Relaxed surfaces of Mg6B11N2 (R-3m)

Miller indices refer to the conventional cell with roughly a = 3.1 Å, c = 67.6 Å. A slab's termination, or an adsorbate's site, needn't be the most stable one. Unless it was free, the lattice is the bulk crystal's, which may come from another functional.

A (0001) slab (11 B, 6 Mg and 2 N atoms), relaxed in r2SCAN with the first 10 atoms held:
19
Lattice="3.0916 0 0 -1.5458 2.6774 0 0 0 34.9902" pbc="T T F"
Mg 0 1.785 12.44
B 0 0 14.194
B 1.546 0.892 14.2
Mg 0 1.785 15.954
B 0 0 17.709
B 1.546 0.892 17.706
Mg 0 1.785 19.497
B 0 0 21.23
B 1.546 0.892 21.234
Mg 0 1.785 23.305
B 0 0 7.209
B 1.546 0.892 7.212
Mg 0 1.785 8.9
B 0 0 10.689
B 1.546 0.892 10.685
N 0 0 24.263
B 0 0 25.567
N 0 0 26.916
Mg 1.546 0.892 27.65

A (0 1 -1 26) slab (66 B, 36 Mg and 12 N atoms), relaxed in r2SCAN with the first 49 atoms held:
114
Lattice="3.0916 0 0 0 32.4901 0 0 0 27.2057" pbc="T T F"
B 1.546 11.632 11.249
B 1.546 21.653 11.273
Mg 1.546 24.159 11.28
B 1.546 26.66 11.281
B 1.546 4.772 11.899
B 0 10.992 11.871
Mg 0 13.483 11.862
B 0 16.01 11.89
B 0 26.025 11.908
Mg 0 28.551 11.936
B 0 31.042 11.927
B 1.546 15.374 12.517
Mg 1.546 17.875 12.519
B 1.546 20.382 12.526
B 1.546 30.402 12.549
Mg 1.546 0.639 12.782
N 0 1.933 12.828
N 1.546 5.699 12.845
Mg 0 6.993 12.89
B 0 9.72 13.123
B 0 19.74 13.147
Mg 0 22.247 13.154
B 0 24.748 13.156
B 1.546 9.08 13.745
Mg 1.546 11.571 13.736
B 0 2.86 13.773
B 1.546 14.097 13.764
B 1.546 24.112 13.782
Mg 1.546 26.639 13.81
B 1.546 29.13 13.802
B 0 13.462 14.391
Mg 0 15.963 14.393
B 0 18.469 14.4
B 0 28.49 14.424
N 1.546 0.021 14.702
N 0 3.787 14.719
Mg 0 31.217 14.656
Mg 1.546 5.081 14.764
B 1.546 7.808 14.997
B 1.546 17.828 15.021
Mg 1.546 20.335 15.028
B 1.546 22.835 15.03
B 1.546 0.948 15.647
B 0 7.168 15.619
Mg 0 9.659 15.61
B 0 12.185 15.638
B 0 22.2 15.657
Mg 0 24.727 15.684
B 0 27.217 15.676
N 1.546 8.425 6.643
Mg 0 7.382 7.018
B 1.546 9.236 7.69
B 1.546 14.996 7.707
B 0 14.775 7.981
Mg 0 17.205 8.199
B 0 19.588 8.283
B 1.546 19.132 8.553
N 0 6.16 8.651
N 1.546 9.969 8.808
Mg 1.546 21.564 8.778
B 1.546 23.965 8.901
Mg 0 11.182 9.186
B 0 23.489 9.184
Mg 1.546 5.134 9.299
B 0 13.544 9.426
Mg 0 25.927 9.376
B 0 28.32 9.523
B 0 7.028 9.713
B 1.546 27.878 9.797
B 1.546 12.96 10.004
B 1.546 17.838 10.034
Mg 1.546 15.38 10.111
Mg 1.546 30.32 10.067
B 1.546 0.179 10.253
B 0 32.339 10.471
B 0 17.301 10.625
Mg 0 19.758 10.727
B 0 22.204 10.669
N 1.546 3.918 10.828
N 0 7.739 10.808
Mg 1.546 9.122 10.824
Mg 0 2.579 10.993
B 1.546 11.649 16.235
Mg 1.546 14.097 16.186
B 1.546 16.564 16.319
B 1.546 26.532 16.338
Mg 1.546 29.041 16.397
Mg 0 3.067 16.543
N 1.546 1.786 16.722
N 0 30.267 16.674
Mg 0 18.454 16.823
B 0 16.005 16.9
B 0 20.918 16.93
B 0 5.891 17.056
B 1.546 5.581 17.284
Mg 1.546 7.917 17.498
B 1.546 20.381 17.52
Mg 1.546 22.844 17.454
B 1.546 25.274 17.539
B 1.546 10.357 17.741
B 0 31.078 17.741
B 0 9.918 18.012
Mg 0 12.305 18.135
B 0 24.718 18.12
Mg 1.546 0.497 18.286
B 0 14.731 18.373
B 1.546 14.27 18.627
N 0 31.955 18.726
Mg 1.546 16.668 18.797
B 1.546 19.096 19.003
B 0 18.639 19.272
Mg 0 21.025 19.369
B 0 23.451 19.568
B 1.546 23.232 19.846

A (0 1 -1 20) slab (55 B, 30 Mg and 10 N atoms), relaxed in r2SCAN with the first 38 atoms held:
95
Lattice="3.0916 0 0 0 28.9097 0 0 0 25.0963" pbc="T T F"
B 1.546 21.875 10.8
B 1.546 2.454 11.44
B 0 26.94 11.372
B 0 6.871 11.504
Mg 0 24.206 11.495
B 1.546 11.282 11.562
B 0 15.711 11.635
N 1.546 22.916 11.618
Mg 1.546 28.854 11.74
Mg 0 4.385 11.822
Mg 1.546 8.802 11.885
Mg 0 13.242 11.967
B 0 1.905 12.144
N 0 19.18 12.089
B 1.546 26.386 12.072
B 1.546 6.316 12.203
Mg 1.546 17.891 12.212
B 0 10.733 12.266
B 1.546 15.157 12.335
B 0 20.222 12.907
B 0 0.8 13.547
B 1.546 25.287 13.478
B 1.546 5.218 13.61
Mg 1.546 22.553 13.601
B 0 9.629 13.669
B 1.546 14.058 13.741
N 0 21.263 13.724
Mg 0 27.201 13.846
Mg 1.546 2.732 13.928
Mg 0 7.149 13.991
Mg 1.546 11.589 14.073
N 1.546 17.527 14.195
B 0 24.733 14.178
B 1.546 0.252 14.251
B 0 4.663 14.309
Mg 0 16.238 14.318
B 1.546 9.08 14.373
B 0 13.504 14.441
B 0 0.854 7.428
B 1.546 5.48 7.395
B 0 9.875 7.455
B 1.546 14.229 7.527
Mg 1.546 3.113 7.63
Mg 0 7.491 7.618
N 0 22.813 7.59
B 1.546 0.68 7.728
B 0 5.062 7.716
Mg 1.546 11.868 7.677
B 0 18.568 7.7
B 1.546 9.455 7.764
B 0 13.84 7.81
Mg 0 16.258 7.79
B 1.546 18.315 7.979
Mg 1.546 21.736 8.055
B 0 23.831 8.424
N 0 24.831 9.327
B 1.546 28.538 9.301
B 0 4 9.356
B 1.546 8.417 9.399
B 0 12.828 9.458
B 1.546 17.258 9.532
Mg 1.546 26.079 9.462
Mg 0 1.562 9.755
Mg 1.546 5.999 9.802
Mg 0 10.407 9.864
N 1.546 20.903 9.884
B 1.546 3.552 10.02
Mg 1.546 14.857 9.963
B 0 28.045 9.962
B 0 7.949 10.061
B 1.546 12.371 10.12
Mg 0 19.641 10.116
B 0 16.747 10.207
B 1.546 18.491 15.107
Mg 0 20.7 15.601
B 0 23.656 15.77
B 0 3.646 15.938
Mg 1.546 25.716 15.94
B 1.546 28.157 15.882
Mg 0 1.213 16.026
B 1.546 8.044 15.993
B 0 12.384 16.031
N 1.546 19.476 16.049
B 1.546 23.387 16.04
Mg 1.546 5.605 16.087
Mg 0 9.98 16.126
B 0 27.751 16.208
B 1.546 3.222 16.275
B 0 7.618 16.338
Mg 1.546 14.418 16.321
B 1.546 12.02 16.378
N 0 15.628 16.479
B 0 16.533 17.468
Mg 1.546 18.473 17.804
N 0 17.496 18.369

A (0 1 -1 11) slab (55 B, 30 Mg and 10 N atoms), relaxed in r2SCAN:
95
Lattice="3.0916 0 0 1.5458 24.77 0 0 0 27.7554" pbc="T T F"
B 1.546 13.419 7.392
B 3.092 13.254 7.778
N 1.546 3.158 8.07
Mg 1.546 11.26 8.134
B 1.546 4.43 8.369
B 3.092 9.27 8.421
Mg 3.092 6.921 8.587
Mg 3.092 19.023 8.593
Mg 3.092 2.233 8.816
N 1.546 5.731 8.767
B 1.546 9.01 8.772
B 1.546 16.981 8.888
B 3.092 16.662 9.312
Mg 1.546 14.668 9.42
B 3.092 24.219 9.382
B 3.092 12.631 9.58
B 1.546 24.04 9.708
Mg 3.092 21.975 9.871
B 1.546 20.089 10.15
B 1.546 12.323 10.351
B 1.546 8.334 10.626
Mg 3.092 10.386 10.597
N 3.092 2.118 10.845
Mg 1.546 5.737 10.908
B 3.092 19.825 10.863
B 3.092 15.892 11.059
Mg 1.546 17.903 11.08
B 3.092 3.39 11.22
B 3.092 8.026 11.341
Mg 1.546 0.997 11.496
B 1.546 23.387 11.47
N 3.092 4.67 11.574
B 1.546 15.576 11.816
Mg 3.092 13.603 11.915
B 1.546 11.647 12.02
B 3.092 23.045 12.273
Mg 1.546 21.129 12.427
B 3.092 19.146 12.552
B 3.092 11.322 12.827
Mg 1.546 9.3 12.923
B 3.092 7.355 12.975
B 1.546 18.795 13.316
Mg 3.092 16.814 13.422
N 1.546 1.024 13.528
B 1.546 14.866 13.478
Mg 3.092 4.757 13.639
B 1.546 2.304 13.878
B 1.546 6.993 13.871
B 3.092 22.386 13.885
Mg 1.546 24.622 14.116
N 1.546 3.585 14.227
Mg 1.546 12.564 14.333
B 3.092 14.513 14.278
B 3.092 10.584 14.44
Mg 3.092 20.078 14.833
B 1.546 22.023 14.78
B 1.546 18.056 14.928
B 1.546 10.232 15.203
Mg 3.092 8.249 15.329
B 1.546 6.334 15.482
B 3.092 17.732 15.736
Mg 1.546 15.776 15.841
B 3.092 13.803 15.939
N 1.546 24.708 16.182
Mg 1.546 3.612 16.26
B 3.092 5.991 16.286
B 1.546 21.353 16.415
B 3.092 1.218 16.535
Mg 3.092 11.476 16.675
B 1.546 13.487 16.697
Mg 3.092 23.641 16.848
N 3.092 2.49 16.91
B 1.546 9.553 16.892
B 3.092 21.044 17.129
Mg 1.546 18.992 17.158
B 3.092 17.055 17.405
B 3.092 9.29 17.605
Mg 1.546 7.403 17.884
B 3.092 5.338 18.047
B 1.546 16.748 18.175
Mg 3.092 14.71 18.335
B 1.546 5.159 18.373
B 1.546 12.716 18.444
Mg 3.092 2.376 18.939
B 3.092 12.398 18.867
B 3.092 20.369 18.983
N 3.092 23.647 18.989
Mg 1.546 10.356 19.163
Mg 1.546 22.458 19.169
B 1.546 20.108 19.334
B 1.546 0.178 19.386
Mg 3.092 18.119 19.621
N 1.546 1.451 19.685
B 1.546 16.124 19.978
B 3.092 15.96 20.363
